Relaxed structures: Fm-3m Cu(111) on P-1 Ca2V2O7(001)

8 cells of Cu(111) on 1 of Ca2V2O7(001), with [21-3] along [100]; the film is strained by +4.0% and −0.6% in the plane and −1.0% along its normal. The learned potential PET-MAD placed the film on the substrate, for up to three pairs of terminations. DFT then relaxed up to 6 Å on each side of the interface, with the rest of the substrate held and the rest of the film rigid, and the same atoms of each slab alone.

The interface (Ca12Cu48O42V12), relaxed in r2SCAN+rVV10:
114
Lattice="6.6486 0 0 0.8379 6.8643 0 0 0 43.2" pbc="T T F"
O 3.569 1.613 6.803
O 0.519 1.818 7.33
O 5.007 3.964 7.412
O 6.789 6.246 7.58
Ca 4.532 6.264 7.641
V 4.084 2.631 7.997
Ca 0.667 4.024 7.982
V 6.723 0.667 8.385
O 2.492 6.526 8.615
O 2.723 3.261 8.839
O 5.067 1.524 9.013
O 4.552 5.775 9.905
O 0.489 0.94 10.246
O 6.795 4.028 10.186
V 2.813 6.795 10.441
V 5.509 4.818 10.972
Ca 2.18 3.286 11.134
O 2.939 1.102 11.152
Ca 5.206 1.323 11.51
O 2.341 5.623 11.512
O 4.545 3.616 11.748
O 6.145 5.851 12.139
O 0.357 1.449 13.109
O 1.939 3.68 13.508
O 4.129 1.684 13.695
Ca 1.303 5.969 13.693
Ca 4.337 4.003 14.108
O 3.559 6.172 14.107
V 0.982 2.476 14.304
V 3.64 0.539 14.793
O 6.014 6.369 14.944
O 6.347 3.243 15.121
O 1.978 1.535 15.377
O 1.446 5.657 16.151
O 3.726 3.948 16.407
O 4.059 0.823 16.584
V 6.434 6.652 16.735
V 2.442 4.715 17.224
O 6.514 1.019 17.421
Ca 5.736 3.188 17.42
Ca 2.121 1.222 17.835
O 5.944 5.507 17.833
O 1.485 3.511 18.02
O 3.067 5.742 18.419
O 3.928 1.34 19.389
O 5.506 3.588 19.792
O 1.116 1.557 20.006
Ca 4.894 5.885 19.987
Ca 1.269 3.91 20.362
O 7.148 6.064 20.415
V 4.551 2.372 20.563
V 0.649 0.391 21.083
O 2.955 6.197 21.291
O 3.256 3.104 21.399
O 5.535 1.403 21.595
O 5.039 5.657 22.557
O 0.622 3.898 22.654
O 1.012 0.757 22.909
V 3.295 6.451 23.147
V 5.908 4.458 23.494
Ca 2.551 2.949 23.603
Ca 5.541 0.869 23.794
O 4.941 3.139 24.006
O 3.307 0.77 24.131
O 2.776 5.288 24.217
O 6.359 5.398 24.897
Cu 3.408 0.853 26.273
Cu 2.443 5.901 26.317
Cu 1.036 1.699 26.401
Cu 5.305 2.516 26.396
Cu 0.589 4.17 26.387
Cu 2.926 3.361 26.534
Cu 4.812 5.107 26.452
Cu 6.73 6.858 26.5
Cu 1.966 0.478 28.346
Cu 6.233 1.379 28.431
Cu 3.846 2.177 28.418
Cu 1.435 3.09 28.442
Cu 5.705 3.936 28.411
Cu 3.341 4.825 28.416
Cu 0.953 5.625 28.408
Cu 5.186 6.543 28.402
Cu 0.475 0.177 30.422
Cu 4.736 1.037 30.449
Cu 2.338 1.879 30.411
Cu 6.599 2.757 30.442
Cu 4.21 3.606 30.428
Cu 1.841 4.475 30.443
Cu 6.085 5.335 30.426
Cu 3.698 6.194 30.439
Cu 3.255 0.723 32.456
Cu 0.866 1.581 32.456
Cu 5.127 2.439 32.456
Cu 2.738 3.297 32.456
Cu 6.998 4.155 32.456
Cu 4.61 5.013 32.456
Cu 2.221 5.871 32.456
Cu 6.481 6.729 32.456
Cu 1.798 0.432 34.465
Cu 6.059 1.29 34.465
Cu 3.67 2.148 34.465
Cu 1.282 3.006 34.465
Cu 5.542 3.864 34.465
Cu 3.153 4.722 34.465
Cu 0.765 5.58 34.465
Cu 5.025 6.438 34.465
Cu 0.339 0.137 36.462
Cu 4.599 0.995 36.462
Cu 2.211 1.853 36.462
Cu 6.471 2.711 36.462
Cu 4.082 3.569 36.462
Cu 1.694 4.427 36.462
Cu 5.954 5.285 36.462
Cu 3.566 6.143 36.462

The strained slab of Fm-3m Cu(111) alone (Cu48), relaxed in r2SCAN+rVV10:
48
Lattice="6.6486 0 0 0.8379 6.8643 0 0 0 23.04" pbc="T T F"
Cu 3.437 0.825 6.485
Cu 1.049 1.683 6.485
Cu 5.309 2.541 6.485
Cu 2.921 3.399 6.485
Cu 0.532 4.257 6.485
Cu 4.792 5.115 6.485
Cu 2.404 5.973 6.485
Cu 6.664 6.831 6.485
Cu 1.959 0.532 8.485
Cu 6.219 1.39 8.485
Cu 3.83 2.248 8.485
Cu 1.442 3.106 8.485
Cu 5.702 3.964 8.485
Cu 3.314 4.822 8.485
Cu 0.925 5.68 8.485
Cu 5.185 6.538 8.485
Cu 0.47 0.217 10.506
Cu 4.73 1.075 10.506
Cu 2.342 1.933 10.506
Cu 6.602 2.791 10.506
Cu 4.213 3.649 10.506
Cu 1.825 4.507 10.506
Cu 6.085 5.365 10.506
Cu 3.697 6.223 10.506
Cu 3.256 0.769 12.527
Cu 0.867 1.627 12.527
Cu 5.128 2.485 12.527
Cu 2.739 3.343 12.527
Cu 6.999 4.201 12.527
Cu 4.611 5.059 12.527
Cu 2.222 5.917 12.527
Cu 6.482 6.775 12.527
Cu 1.799 0.477 14.536
Cu 6.059 1.335 14.536
Cu 3.671 2.194 14.536
Cu 1.282 3.052 14.536
Cu 5.543 3.91 14.536
Cu 3.154 4.768 14.536
Cu 0.766 5.626 14.536
Cu 5.026 6.484 14.536
Cu 0.34 0.182 16.532
Cu 4.6 1.04 16.532
Cu 2.212 1.898 16.532
Cu 6.472 2.756 16.532
Cu 4.083 3.614 16.532
Cu 1.695 4.473 16.532
Cu 5.955 5.33 16.532
Cu 3.566 6.189 16.532

The interface (Ca12Cu48O42V12), relaxed in r2SCAN+rVV10:
114
Lattice="6.6486 0 0 0.8379 6.8643 0 0 0 44.8" pbc="T T F"
O 1.337 0.09 7.111
O 4.579 5.498 7.792
V 3.209 6.657 8.297
O 6.662 3.547 8.552
O 3.062 1.297 8.86
V 5.536 4.713 9.029
Ca 2.183 3.4 9.289
O 2.379 5.762 9.496
Ca 5.218 1.491 9.604
O 4.451 3.724 9.931
O 6.191 5.923 10.02
O 0.417 1.528 11.079
O 1.947 3.742 11.602
Ca 1.336 6.041 11.595
O 4.137 1.696 11.701
O 3.569 6.208 12.134
Ca 4.319 4.03 12.21
V 0.998 2.507 12.34
V 3.663 0.553 12.802
O 6.032 6.394 12.947
O 6.347 3.243 13.142
O 1.978 1.535 13.398
O 1.446 5.657 14.171
O 3.726 3.948 14.428
O 4.059 0.823 14.605
V 6.434 6.652 14.756
V 2.442 4.715 15.244
O 6.514 1.019 15.441
Ca 5.736 3.188 15.44
Ca 2.121 1.222 15.855
O 5.944 5.507 15.854
O 1.485 3.511 16.041
O 3.067 5.742 16.44
O 3.928 1.34 17.41
O 5.51 3.571 17.809
O 1.051 1.575 17.996
Ca 4.874 5.86 17.994
Ca 1.259 3.894 18.409
O 7.129 6.063 18.408
V 4.552 2.367 18.605
V 0.561 0.43 19.094
O 2.935 6.26 19.244
O 3.268 3.134 19.422
O 5.548 1.426 19.678
O 5.016 5.548 20.451
O 0.634 3.865 20.712
O 0.948 0.658 20.886
V 3.348 6.54 21.029
V 6 4.612 21.539
O 3.392 0.931 21.692
Ca 2.584 3.081 21.746
Ca 5.63 1.103 22.098
O 2.915 5.415 22.174
O 5.015 3.396 22.283
O 6.62 5.621 22.753
O 0.818 1.449 23.451
O 2.431 3.568 24.142
O 4.628 1.365 24.314
Ca 1.966 5.981 24.251
Ca 4.701 3.659 24.585
V 1.321 2.384 24.772
O 4.132 5.818 25.162
V 4.513 0.141 25.453
O 6.686 3.199 25.554
O 6.866 6.237 25.762
O 1.941 1.216 25.865
Cu 0.331 0.328 27.536
Cu 6.435 2.968 27.548
Cu 2.259 2.09 27.626
Cu 3.628 6.287 27.572
Cu 4.586 1.244 27.702
Cu 4.09 3.781 27.736
Cu 1.759 4.598 27.709
Cu 6.008 5.486 27.661
Cu 0.724 1.762 29.564
Cu 6.865 4.328 29.636
Cu 2.093 6.089 29.593
Cu 5.535 0.058 29.65
Cu 3.113 0.905 29.659
Cu 5.028 2.624 29.672
Cu 2.609 3.442 29.672
Cu 4.496 5.233 29.655
Cu 2.977 4.887 31.646
Cu 1.615 0.593 31.661
Cu 5.899 1.446 31.668
Cu 3.507 2.304 31.673
Cu 1.103 3.155 31.656
Cu 5.37 4.032 31.675
Cu 7.253 5.727 31.658
Cu 4.862 6.603 31.672
Cu 0.151 0.277 33.685
Cu 4.411 1.135 33.685
Cu 2.023 1.993 33.685
Cu 6.283 2.851 33.685
Cu 3.895 3.709 33.685
Cu 1.506 4.567 33.685
Cu 5.766 5.425 33.685
Cu 3.378 6.283 33.685
Cu 2.955 0.843 35.695
Cu 0.566 1.701 35.695
Cu 4.827 2.559 35.695
Cu 2.438 3.418 35.695
Cu 6.698 4.276 35.695
Cu 4.31 5.134 35.695
Cu 1.921 5.992 35.695
Cu 6.181 6.85 35.695
Cu 1.496 0.548 37.691
Cu 5.756 1.406 37.691
Cu 3.367 2.264 37.691
Cu 0.979 3.122 37.691
Cu 5.239 3.98 37.691
Cu 2.85 4.838 37.691
Cu 7.111 5.697 37.691
Cu 4.722 6.554 37.691
